Relaxed surfaces of SmZnPO (R-3m)

Miller indices refer to the conventional cell with roughly a = 4.0 Å, c = 30.9 Å. A slab's termination, or an adsorbate's site, needn't be the most stable one. Unless it was free, the lattice is the bulk crystal's, which may come from another functional.

A (10-14) slab (8 O, 8 P, 8 Sm and 8 Zn atoms), relaxed in r2SCAN:
32
Lattice="3.9396 0 0 0 11.2286 0 0 0 26.5954" pbc="T T F"
O 0 2.653 7.979
Zn 0 8.349 8.161
P 1.97 9.602 8.303
Sm 1.97 3.627 8.583
P 0 6.033 8.58
Sm 0 0.606 8.855
Zn 1.97 6.93 9.525
O 1.97 1.556 9.63
Zn 1.97 9.724 10.737
O 1.97 4.086 10.869
Sm 0 5.096 11.641
P 0 10.845 11.607
P 1.97 7.45 11.835
Sm 1.97 1.963 11.883
O 0 2.98 12.641
Zn 0 8.548 12.613
O 0 5.485 13.954
Zn 0 11.145 13.982
Sm 1.97 6.501 14.713
P 1.97 1.014 14.76
Sm 0 3.369 14.955
P 0 8.848 14.988
O 1.97 4.378 15.726
Zn 1.97 9.969 15.858
O 1.97 6.908 16.965
Zn 1.97 1.534 17.07
Sm 0 7.858 17.741
P 0 2.431 18.015
Sm 1.97 4.837 18.012
P 1.97 10.091 18.292
Zn 0 0.115 18.435
O 0 5.811 18.616

A (0001) slab (4 O, 4 P, 4 Sm and 4 Zn atoms), relaxed in r2SCAN:
16
Lattice="3.9396 0 0 -1.9698 3.4118 0 0 0 34.1707" pbc="T T F"
Zn 0 0 7.981
P 0 2.275 8.36
Sm 1.97 1.137 10.497
O 0 0 11.089
O 1.97 1.137 12.821
Sm 0 0 13.415
P 0 2.275 15.455
Zn 1.97 1.137 16.176
Zn 0 2.275 17.995
P 1.97 1.137 18.715
Sm 0 0 20.756
O 0 2.275 21.35
O 0 0 23.082
Sm 0 2.275 23.674
P 1.97 1.137 25.81
Zn 0 0 26.189
